Relaxed crystal structures

LiBi (P4/mmm), no spin, relaxed in r2SCAN:
{"group": "P4/mmm", "cell": {"a": 3.33, "c": 4.31}, "sites": [["Li", "1a", 0, 0, 0], ["Bi", "1d", 0.5, 0.5, 0.5]]}
